Relaxed structures from a DFT study of EtCOOH adsorbed on bare Si(100), with buckled dimers (p(2×2))

They can include metastable forms and reference structures, such as a clean host or a free molecule. Learned potentials proposed many of the starting structures, and made any amorphous part.

A slab (C3H22O2Si56), relaxed in r2SCAN+rVV10 with the first 32 atoms held:
83
Lattice="10.8715 0 0 0 10.8715 0 0 0 30" pbc="T T F"
H 0.814 0.797 5.007
H 6.227 0.815 5
H 1.92 1.904 5.007
H 7.338 1.927 5
H 3.515 3.532 5.007
H 8.969 3.509 5
H 4.622 4.638 5.007
H 10.08 4.62 5
H 6.25 6.233 5.007
H 0.791 6.251 5
H 7.356 7.339 5.007
H 1.903 7.362 5
H 3.533 8.945 5
H 8.951 8.968 5.007
H 4.644 10.056 5
H 10.057 10.074 5.007
Si 0 0 5.929
Si 5.436 0 5.929
Si 2.718 2.718 5.929
Si 8.154 2.718 5.929
Si 0 5.436 5.929
Si 5.436 5.436 5.929
Si 2.718 8.154 5.929
Si 8.154 8.154 5.929
Si 4.077 1.359 7.287
Si 9.513 1.359 7.287
Si 1.359 4.077 7.287
Si 6.795 4.077 7.287
Si 4.077 6.795 7.287
Si 9.513 6.795 7.287
Si 1.359 9.513 7.287
Si 6.795 9.513 7.287
Si 8.145 0.009 8.641
Si 5.47 2.676 8.638
Si 10.833 2.758 8.647
Si 2.709 5.443 8.641
Si 8.164 5.428 8.646
Si 0.042 8.116 8.639
Si 5.391 8.201 8.644
Si 2.731 10.86 8.65
Si 1.345 1.379 9.917
Si 4.086 4.05 9.912
Si 6.774 6.821 9.905
Si 9.54 9.501 9.908
Si 6.801 1.333 10.077
Si 9.495 4.097 10.095
Si 1.383 6.781 10.079
Si 4.059 9.529 10.109
Si 5.437 5.433 11.225
Si 8.161 8.156 11.233
Si 0.029 10.848 11.237
Si 2.742 2.692 11.252
Si 5.446 0.004 11.511
Si 8.118 2.727 11.471
Si 10.868 5.463 11.487
Si 2.714 8.137 11.504
Si 9.557 1.308 12.703
Si 1.398 4.012 12.738
Si 4.077 1.481 12.776
Si 6.642 4.077 12.759
Si 4.231 6.79 12.759
Si 9.518 6.948 12.769
Si 6.785 9.35 12.768
Si 1.246 9.519 12.758
Si 3.478 4.717 13.505
Si 7.459 6.132 13.493
Si 8.853 10.114 13.5
Si 2.209 0.512 13.823
Si 0.534 2.142 13.846
Si 5.022 3.131 14.221
Si 5.88 7.696 14.218
Si 10.465 8.585 14.209
O 2.022 0.659 15.503
C 0.931 1.568 15.748
H 10.77 4.143 15.969
H 10.725 10.852 15.973
H 2.232 3.178 16.191
O 10.749 0.877 16.34
C 1.364 2.697 16.651
C 0.254 3.703 16.907
H 10.275 3.231 17.398
H 0.608 4.519 17.538
H 1.709 2.243 17.586

A slab (C3H22O2Si56), relaxed in r2SCAN+rVV10 with the first 32 atoms held:
83
Lattice="10.8715 0 0 0 10.8715 0 0 0 30" pbc="T T F"
H 0.814 0.797 5.007
H 6.227 0.815 5
H 1.92 1.904 5.007
H 7.338 1.927 5
H 3.515 3.532 5.007
H 8.969 3.509 5
H 4.622 4.638 5.007
H 10.08 4.62 5
H 6.25 6.233 5.007
H 0.791 6.251 5
H 7.356 7.339 5.007
H 1.903 7.362 5
H 3.533 8.945 5
H 8.951 8.968 5.007
H 4.644 10.056 5
H 10.057 10.074 5.007
Si 0 0 5.929
Si 5.436 0 5.929
Si 2.718 2.718 5.929
Si 8.154 2.718 5.929
Si 0 5.436 5.929
Si 5.436 5.436 5.929
Si 2.718 8.154 5.929
Si 8.154 8.154 5.929
Si 4.077 1.359 7.287
Si 9.513 1.359 7.287
Si 1.359 4.077 7.287
Si 6.795 4.077 7.287
Si 4.077 6.795 7.287
Si 9.513 6.795 7.287
Si 1.359 9.513 7.287
Si 6.795 9.513 7.287
Si 8.144 0.01 8.645
Si 5.483 2.671 8.64
Si 10.829 2.763 8.643
Si 2.707 5.448 8.644
Si 8.165 5.427 8.644
Si 0.045 8.11 8.643
Si 5.392 8.196 8.643
Si 2.728 10.86 8.643
Si 1.342 1.381 9.904
Si 4.101 4.054 9.894
Si 6.773 6.812 9.906
Si 9.534 9.492 9.905
Si 6.817 1.339 10.099
Si 9.495 4.102 10.095
Si 1.378 6.777 10.101
Si 4.054 9.531 10.095
Si 10.869 0.005 11.231
Si 2.714 2.727 11.217
Si 5.426 5.441 11.22
Si 8.151 8.156 11.232
Si 8.157 2.724 11.5
Si 0.001 5.436 11.507
Si 2.72 8.155 11.508
Si 5.433 10.87 11.499
Si 4.066 1.5 12.743
Si 1.394 3.939 12.73
Si 6.657 4.093 12.743
Si 4.216 6.763 12.735
Si 9.662 1.372 12.764
Si 9.515 6.947 12.762
Si 6.786 9.366 12.764
Si 1.21 9.516 12.76
Si 2.007 0.712 13.482
Si 7.448 6.151 13.484
Si 8.843 10.187 13.491
Si 3.299 4.856 13.765
Si 4.982 3.177 14.144
Si 0.456 2.3 14.194
Si 5.859 7.701 14.193
Si 10.415 8.615 14.205
O 2.747 5.383 15.39
H 4.384 3.716 16.024
C 3.026 5.021 16.572
H 0.406 5.999 16.718
H 1.492 7.38 16.653
O 3.9 4.137 16.876
C 1.151 6.56 17.284
C 2.305 5.667 17.706
H 0.666 6.983 18.162
H 3.064 6.224 18.266
H 1.989 4.861 18.373

A slab (C3H22O2Si56), relaxed in r2SCAN+rVV10 with the first 32 atoms held:
83
Lattice="10.8715 0 0 0 10.8715 0 0 0 30" pbc="T T F"
H 0.814 0.797 5.007
H 6.227 0.815 5
H 1.92 1.904 5.007
H 7.338 1.927 5
H 3.515 3.532 5.007
H 8.969 3.509 5
H 4.622 4.638 5.007
H 10.08 4.62 5
H 6.25 6.233 5.007
H 0.791 6.251 5
H 7.356 7.339 5.007
H 1.903 7.362 5
H 3.533 8.945 5
H 8.951 8.968 5.007
H 4.644 10.056 5
H 10.057 10.074 5.007
Si 0 0 5.929
Si 5.436 0 5.929
Si 2.718 2.718 5.929
Si 8.154 2.718 5.929
Si 0 5.436 5.929
Si 5.436 5.436 5.929
Si 2.718 8.154 5.929
Si 8.154 8.154 5.929
Si 4.077 1.359 7.287
Si 9.513 1.359 7.287
Si 1.359 4.077 7.287
Si 6.795 4.077 7.287
Si 4.077 6.795 7.287
Si 9.513 6.795 7.287
Si 1.359 9.513 7.287
Si 6.795 9.513 7.287
Si 8.144 0.011 8.645
Si 5.484 2.671 8.64
Si 10.828 2.763 8.644
Si 2.707 5.448 8.644
Si 8.163 5.428 8.644
Si 0.045 8.11 8.643
Si 5.393 8.196 8.645
Si 2.728 10.858 8.642
Si 1.341 1.377 9.902
Si 4.101 4.054 9.894
Si 6.772 6.811 9.911
Si 9.534 9.491 9.904
Si 6.816 1.339 10.1
Si 9.491 4.101 10.096
Si 1.378 6.778 10.099
Si 4.055 9.532 10.097
Si 10.868 0.004 11.231
Si 2.715 2.721 11.211
Si 5.423 5.44 11.226
Si 8.153 8.156 11.232
Si 5.433 0.001 11.503
Si 8.153 2.724 11.505
Si 10.87 5.437 11.503
Si 2.72 8.155 11.508
Si 4.067 1.506 12.747
Si 1.391 3.935 12.714
Si 4.213 6.766 12.739
Si 9.661 1.37 12.766
Si 6.653 4.093 12.753
Si 9.517 6.948 12.764
Si 6.79 9.368 12.764
Si 1.211 9.516 12.761
Si 2.009 0.711 13.481
Si 7.449 6.153 13.485
Si 8.848 10.182 13.498
Si 3.286 4.86 13.758
Si 0.459 2.302 14.187
Si 4.971 3.186 14.158
Si 5.862 7.703 14.191
Si 10.425 8.61 14.213
O 2.677 5.363 15.366
H 4.235 3.648 16.034
H 0.381 6.227 16.321
C 2.815 4.896 16.537
O 3.659 3.988 16.858
H 0.086 4.583 16.908
C 0.486 5.562 17.178
C 1.947 5.451 17.611
H 2.345 6.447 17.84
H 10.763 5.966 17.997
H 2.074 4.835 18.5

A slab (C3H22O2Si56), relaxed in r2SCAN+rVV10 with the first 32 atoms held:
83
Lattice="10.8715 0 0 0 10.8715 0 0 0 30" pbc="T T F"
H 0.814 0.797 5.007
H 6.227 0.815 5
H 1.92 1.904 5.007
H 7.338 1.927 5
H 3.515 3.532 5.007
H 8.969 3.509 5
H 4.622 4.638 5.007
H 10.08 4.62 5
H 6.25 6.233 5.007
H 0.791 6.251 5
H 7.356 7.339 5.007
H 1.903 7.362 5
H 3.533 8.945 5
H 8.951 8.968 5.007
H 4.644 10.056 5
H 10.057 10.074 5.007
Si 0 0 5.929
Si 5.436 0 5.929
Si 2.718 2.718 5.929
Si 8.154 2.718 5.929
Si 0 5.436 5.929
Si 5.436 5.436 5.929
Si 2.718 8.154 5.929
Si 8.154 8.154 5.929
Si 4.077 1.359 7.287
Si 9.513 1.359 7.287
Si 1.359 4.077 7.287
Si 6.795 4.077 7.287
Si 4.077 6.795 7.287
Si 9.513 6.795 7.287
Si 1.359 9.513 7.287
Si 6.795 9.513 7.287
Si 8.146 0.01 8.647
Si 5.474 2.68 8.647
Si 10.835 2.76 8.638
Si 8.162 5.427 8.64
Si 0.047 8.108 8.645
Si 5.394 8.188 8.638
Si 2.727 10.863 8.64
Si 2.705 5.45 8.651
Si 1.348 1.385 9.908
Si 4.093 4.062 9.918
Si 6.769 6.805 9.911
Si 9.54 9.492 9.907
Si 6.812 1.342 10.094
Si 9.502 4.103 10.076
Si 1.376 6.78 10.112
Si 4.051 9.519 10.076
Si 0.005 0.008 11.235
Si 2.692 2.744 11.24
Si 5.409 5.46 11.248
Si 8.151 8.154 11.227
Si 8.184 2.713 11.478
Si 10.858 5.431 11.506
Si 2.721 8.17 11.513
Si 5.442 10.837 11.472
Si 4.024 1.403 12.707
Si 6.748 4.129 12.726
Si 9.668 1.369 12.764
Si 1.357 3.954 12.765
Si 4.198 6.795 12.772
Si 9.518 6.955 12.762
Si 6.794 9.361 12.76
Si 1.207 9.52 12.777
Si 1.961 0.719 13.535
Si 7.445 6.208 13.503
Si 8.849 10.184 13.486
Si 4.876 3.261 13.817
Si 3.229 4.922 13.81
Si 0.412 2.319 14.231
Si 5.848 7.738 14.221
Si 10.418 8.61 14.216
O 3.41 4.738 15.49
C 4.314 3.631 15.695
O 3.567 2.512 16.114
H 5.975 4.84 16.239
H 2.785 2.851 16.572
C 5.39 4.028 16.684
H 6.06 3.171 16.802
H 4.168 5.323 17.917
C 4.829 4.464 18.033
H 4.268 3.654 18.503
H 5.637 4.744 18.708

The free adsorbate (C3H6O2), relaxed in r2SCAN+rVV10:
11
C3H6O2
C -0.478 1.227 0.325
C 0.676 0.229 0.245
C 0.339 -1.018 -0.522
O 0.98 -1.487 -1.427
O -0.802 -1.596 -0.069
H -0.167 2.118 0.87
H -0.797 1.536 -0.671
H -1.336 0.793 0.837
H 1.553 0.666 -0.231
H 0.965 -0.081 1.254
H -0.933 -2.387 -0.611
